Relaxed crystal structures

Sc2NiIr5B2 (P4/mbm), no spin, relaxed in r2SCAN:
{"group": "P4/mbm", "cell": {"a": 9.335, "c": 2.992}, "sites": [["Sc", "4g", 0.3231, 0.8231, 0], ["Ni", "2a", 0, 0, 0], ["Ir", "8j", 0.2146, 0.0695, 0.5], ["Ir", "2c", 0, 0.5, 0.5], ["B", "4g", 0.1265, 0.6265, 0]]}

Sc2NiRh5B2 (P4/mbm), relaxed in r2SCAN:
{"group": "P4/mbm", "cell": {"a": 9.222, "c": 3.036}, "sites": [["Sc", "4g", 0.3244, 0.8244, 0], ["Ni", "2a", 0, 0, 0], ["Rh", "8j", 0.2153, 0.0706, 0.5], ["Rh", "2c", 0, 0.5, 0.5], ["B", "4g", 0.1261, 0.6261, 0]]}

ScNiIr2B (P4/mbm), relaxed in r2SCAN:
{"group": "P4/mbm", "cell": {"a": 9.077, "c": 3.062}, "sites": [["Sc", "4g", 0.3219, 0.8219, 0], ["Ni", "2a", 0, 0, 0], ["Ir", "8j", 0.2211, 0.0627, 0.5], ["Ni", "2c", 0, 0.5, 0.5], ["B", "4g", 0.1156, 0.6156, 0]]}

Sc2NiIr5B2 (P4/mbm), relaxed in r2SCAN:
{"group": "P4/mbm", "cell": {"a": 8.954, "c": 3.287}, "sites": [["Sc", "4g", 0.3207, 0.8207, 0], ["Ir", "2a", 0, 0, 0], ["Ir", "8j", 0.2269, 0.0645, 0.5], ["Ni", "2c", 0, 0.5, 0.5], ["B", "4g", 0.1149, 0.6149, 0]]}

Sc2NiIr4PtB2 (P4/mbm), no spin, relaxed in r2SCAN:
{"group": "P4/mbm", "cell": {"a": 9.019, "c": 3.26}, "sites": [["Sc", "4g", 0.3215, 0.8215, 0], ["Pt", "2a", 0, 0, 0], ["Ir", "8j", 0.2277, 0.0645, 0.5], ["Ni", "2c", 0, 0.5, 0.5], ["B", "4g", 0.1162, 0.6162, 0]]}

Sc2NiIr5B (I4mm), relaxed in r2SCAN:
{"group": "I4mm", "cell": {"a": 5.658, "c": 7.846}, "sites": [["B", "2a", 0, 0, 0], ["Ni", "2a", 0, 0, 0.2548], ["Ir", "2a", 0, 0, 0.7323], ["Ir", "8c", 0.2587, 0.2587, -0.0109], ["Sc", "4b", 0, 0.5, 0.2403]]}
